Relaxed surfaces of AcRh (Pnma)

Miller indices refer to the conventional cell with roughly a = 7.8 Å, b = 4.4 Å, c = 6.0 Å. A slab's termination, or an adsorbate's site, needn't be the most stable one. Unless it was free, the lattice is the bulk crystal's, which may come from another functional.

A (210) slab (16 Ac and 16 Rh atoms), relaxed in r2SCAN:
32
Lattice="6.1354 0 0 0 11.663 0 0 0 25.3479" pbc="T T F"
Ac 4.262 2.61 8.006
Ac 4.941 8.442 8.006
Rh 5.087 5.434 8.218
Rh 4.116 11.265 8.218
Ac 1.077 0.09 8.579
Ac 1.99 5.921 8.579
Rh 1.02 3.125 8.814
Rh 2.048 8.956 8.814
Rh 5.249 2.132 10.78
Rh 3.954 7.964 10.78
Ac 5.154 5.183 10.987
Ac 4.049 11.015 10.987
Ac 2.127 2.819 11.485
Ac 0.941 8.65 11.485
Rh 0.948 0.027 11.612
Rh 2.12 5.859 11.612
Rh 4.015 4.858 13.736
Rh 5.188 10.69 13.736
Ac 5.195 2.067 13.863
Ac 4.008 7.898 13.863
Ac 0.981 5.534 14.361
Ac 2.086 11.365 14.361
Rh 2.181 2.753 14.567
Rh 0.887 8.585 14.567
Rh 4.087 1.761 16.534
Rh 5.116 7.592 16.534
Ac 4.145 4.796 16.769
Ac 5.058 10.627 16.769
Rh 1.049 5.283 17.13
Rh 2.019 11.115 17.13
Ac 1.194 2.275 17.342
Ac 1.874 8.107 17.342

A (001) slab (12 Ac and 12 Rh atoms), relaxed in r2SCAN:
24
Lattice="4.2875 0 0 0 7.9054 0 0 0 32.3484" pbc="T T F"
Ac 1.072 6.574 7.964
Rh 3.216 4.589 8.327
Ac 1.072 2.5 8.912
Rh 3.216 0.345 9.19
Rh 1.072 7.537 10.944
Ac 3.216 5.324 11.047
Ac 3.216 1.436 12.127
Rh 1.072 3.46 12.209
Rh 3.216 4.399 14.056
Ac 1.072 6.523 14.064
Ac 1.072 2.548 15.214
Rh 3.216 0.423 15.255
Ac 3.216 5.357 17.134
Rh 1.072 7.482 17.093
Ac 3.216 1.383 18.284
Rh 1.072 3.507 18.292
Rh 3.216 4.446 20.139
Ac 1.072 6.47 20.222
Ac 1.072 2.581 21.301
Rh 3.216 0.368 21.404
Rh 1.072 7.561 23.159
Ac 3.216 5.406 23.436
Rh 1.072 3.317 24.021
Ac 3.216 1.331 24.384

A (112) slab (20 Ac and 20 Rh atoms), relaxed in r2SCAN:
40
Lattice="8.9932 0 0 -4.0881 9.7191 0 0 0 26.4633" pbc="T T F"
Ac 3.717 1.519 7.84
Ac -1.304 3.451 8.258
Ac 0.42 7.174 8.689
Rh 3.232 6.405 8.805
Rh 1.099 1.63 8.854
Rh 4.811 3.996 8.85
Rh -1.776 8.838 8.931
Ac 3.734 9.253 8.889
Ac 2.122 4.139 10.322
Rh 0.876 9.444 10.288
Ac 5.805 6.448 10.501
Rh -0.741 4.827 10.653
Rh -0.608 1.888 10.872
Rh 2.634 7.315 11.221
Ac 5.579 2.538 11.289
Ac 2.229 0.41 11.426
Ac 0.063 7.075 12.665
Ac 3.594 9.397 12.925
Rh 2.993 2.751 13.093
Rh 6.492 4.908 13.132
Rh -2.814 7.807 13.332
Rh 4.774 0.245 13.371
Ac 0.084 3.318 13.539
Ac 3.615 5.639 13.798
Ac 5.537 2.586 15.038
Ac 2.187 0.458 15.174
Rh 1.044 5.4 15.243
Rh 8.375 1.108 15.591
Rh 4.419 7.888 15.811
Ac -2.127 6.267 15.963
Ac 1.556 8.575 16.141
Rh 2.802 3.271 16.175
Rh 5.454 3.877 17.533
Rh 6.667 1.366 17.609
Ac -0.056 3.462 17.574
Rh -1.133 8.719 17.613
Rh 0.446 6.31 17.658
Ac 3.258 5.541 17.774
Ac 4.983 9.264 18.205
Ac 4.049 1.477 18.623

A (211) slab (16 Ac and 16 Rh atoms), relaxed in r2SCAN with the first 16 atoms held:
32
Lattice="7.485 0 0 -2.5731 10.5783 0 0 0 24.9303" pbc="T T F"
Ac 2.63 8.342 10.526
Rh 6.404 0.532 10.611
Ac 1.113 2.618 11.017
Rh 2.367 5.361 11.129
Rh 5.118 6.455 11.175
Ac -1.113 9.198 11.287
Rh 3.654 0.705 11.693
Ac 4.855 3.473 11.777
Ac 0.174 6.007 13.153
Rh 1.375 8.775 13.238
Ac 6.142 0.282 13.643
Rh -0.089 3.026 13.756
Rh 2.662 4.12 13.801
Ac 3.917 6.863 13.914
Rh -1.375 8.949 14.319
Ac 2.399 1.138 14.404
Ac 0.243 0.17 7.956
Rh 1.429 2.841 8.294
Ac 3.71 4.976 8.407
Rh -0.094 9.135 8.633
Ac 3.893 1.076 8.735
Rh 5.206 7.464 8.741
Rh 6.075 3.038 9.043
Ac -0.128 5.708 8.963
Rh -1.046 6.443 15.888
Ac 5.157 3.772 15.968
Rh -0.177 2.017 16.189
Ac 1.136 8.404 16.196
Rh 5.123 0.345 16.297
Ac 1.319 4.505 16.523
Rh 3.601 6.639 16.636
Ac 4.787 9.311 16.975

A (111) slab (16 Ac and 16 Rh atoms), relaxed in r2SCAN:
32
Lattice="7.485 0 0 2.4559 8.6514 0 0 0 28.3567" pbc="T T F"
Rh 7.694 5.067 8.489
Ac 6.274 2.635 8.649
Ac 2.411 3.426 9.034
Rh 4.13 0.733 9.293
Ac 5.226 6.67 9.474
Rh 1.24 0.991 9.92
Ac 8.879 7.658 10.083
Rh 4.861 3.975 10.848
Rh 7.59 4.822 11.05
Ac 3.75 1.262 12.002
Rh 3.963 7.72 12.011
Ac 7.466 2.194 12.343
Ac 2.698 5.111 12.751
Rh 8.704 8.182 13.054
Ac 6.432 6.159 13.304
Rh 5.207 3.477 13.892
Rh 2.513 2.405 14.464
Ac 3.744 8.374 15.053
Rh 8.957 6.352 15.303
Ac 5.021 0.771 15.606
Ac 7.739 3.688 16.014
Rh 6.212 6.813 16.346
Ac 3.969 4.62 16.354
Rh 7.614 1.06 17.306
Rh 2.858 1.907 17.509
Ac 8.781 6.876 18.273
Rh 6.48 4.891 18.436
Ac 4.949 7.863 18.882
Rh 3.59 5.149 19.063
Ac 5.309 2.455 19.323
Ac 1.445 3.246 19.708
Rh 7.51 0.814 19.868

A (310) slab (20 Ac and 20 Rh atoms), relaxed in r2SCAN:
40
Lattice="6.1354 0 0 0 15.0977 0 0 0 27.425" pbc="T T F"
Ac 5.038 4.958 8.415
Rh 5.121 2.323 8.477
Ac 2.046 2.324 8.675
Rh 4.14 7.423 9.405
Rh 2.16 5.133 9.555
Ac 4.249 10.24 9.793
Ac 1.091 7.804 9.925
Rh 5.192 12.751 10.597
Ac 5.095 0.626 10.736
Rh 1.038 10.571 10.785
Rh 4.031 3.444 10.988
Ac 2.114 13.253 11.028
Rh 2.078 1.116 11.385
Ac 0.865 3.978 11.946
Ac 4.035 6.409 12.058
Rh 5.268 9.15 12.492
Rh 0.982 6.948 12.821
Ac 5.215 12.054 13.31
Ac 2.19 9.695 13.358
Rh 3.983 14.849 13.363
Ac 0.92 0.364 14.115
Ac 3.945 2.724 14.067
Rh 2.153 12.666 14.062
Rh 5.154 5.47 14.604
Rh 0.867 3.268 14.933
Ac 2.101 6.01 15.367
Ac 5.271 8.441 15.479
Rh 4.058 11.302 16.04
Rh 2.104 8.974 16.437
Ac 4.021 14.263 16.397
Rh 5.097 1.847 16.64
Ac 1.04 11.792 16.689
Rh 0.943 14.765 16.829
Ac 5.044 4.614 17.5
Ac 1.886 2.179 17.632
Rh 3.975 7.285 17.87
Rh 1.995 4.996 18.02
Ac 4.089 10.094 18.75
Rh 1.014 10.095 18.948
Ac 1.097 7.46 19.01

A (110) slab (12 Ac and 12 Rh atoms), relaxed in r2SCAN:
24
Lattice="6.1354 0 0 0 8.9932 0 0 0 26.7023" pbc="T T F"
Rh 4.213 8.621 8.305
Ac 0.836 0.58 8.386
Ac 5.132 6.166 8.882
Rh 2.084 7.153 9.532
Rh 5.326 3.551 9.873
Ac 2.121 4.284 10.266
Ac 3.994 0.735 10.836
Rh 0.915 1.652 11.084
Rh 3.948 6.784 11.747
Ac 0.91 7.695 12.119
Ac 5.196 4.207 12.709
Rh 2.134 5.013 13.182
Rh 5.202 1.323 13.521
Ac 2.128 2.129 13.994
Ac 3.978 7.634 14.584
Rh 0.88 8.545 14.956
Rh 3.983 4.683 15.618
Ac 0.926 5.601 15.867
Ac 5.189 2.052 16.437
Rh 2.258 2.785 16.83
Rh 5.152 8.176 17.17
Ac 2.064 0.17 17.82
Ac 3.904 5.756 18.316
Rh 1.145 6.708 18.397

A (320) slab (28 Ac and 28 Rh atoms), relaxed in r2SCAN:
56
Lattice="6.1354 0 0 0 20.382 0 0 0 27.737" pbc="T T F"
Rh 4.147 19.727 8.278
Ac 4.999 17.192 8.432
Ac 0.86 0.178 8.515
Rh 5.152 14.337 9.052
Ac 4.258 11.523 9.226
Rh 2.007 17.979 9.2
Ac 2.001 14.889 9.372
Rh 4.144 8.597 9.824
Ac 5.081 5.775 10.008
Rh 1.022 12.186 9.953
Ac 1.087 9.175 10.135
Rh 5.253 2.961 10.519
Rh 2.141 6.484 10.794
Ac 2.109 3.567 10.988
Ac 3.991 20.365 10.957
Rh 0.891 0.842 11.334
Rh 3.905 17.295 11.287
Ac 5.156 14.562 11.835
Ac 0.904 18.1 11.825
Rh 5.253 11.52 12.046
Rh 2.115 15.311 12.35
Ac 4.063 8.793 12.604
Ac 2.129 12.294 12.64
Rh 3.988 5.73 12.895
Rh 0.96 9.554 13.14
Ac 5.189 3.032 13.412
Ac 0.939 6.534 13.486
Rh 5.21 0.05 13.707
Rh 2.142 3.737 14.03
Ac 2.121 0.755 14.325
Ac 4.007 17.635 14.251
Rh 4.028 14.615 14.597
Rh 0.921 18.439 14.842
Ac 5.196 11.875 15.097
Ac 0.996 15.377 15.133
Rh 5.182 8.858 15.387
Rh 2.186 12.649 15.691
Ac 3.972 6.069 15.912
Ac 2.088 9.608 15.902
Rh 3.959 2.945 16.403
Rh 0.838 6.874 16.45
Ac 5.176 0.221 16.749
Ac 0.923 3.805 16.78
Rh 5.208 17.686 16.943
Rh 2.185 0.826 17.218
Ac 4.154 14.995 17.602
Ac 2.013 18.395 17.729
Rh 4.09 11.983 17.784
Rh 1.077 15.573 17.913
Ac 5.069 9.281 18.365
Rh 5.075 6.191 18.537
Ac 1.19 12.646 18.511
Rh 2.084 9.832 18.685
Ac 3.928 3.609 19.222
Ac 1.931 6.977 19.305
Rh 1.079 4.442 19.459
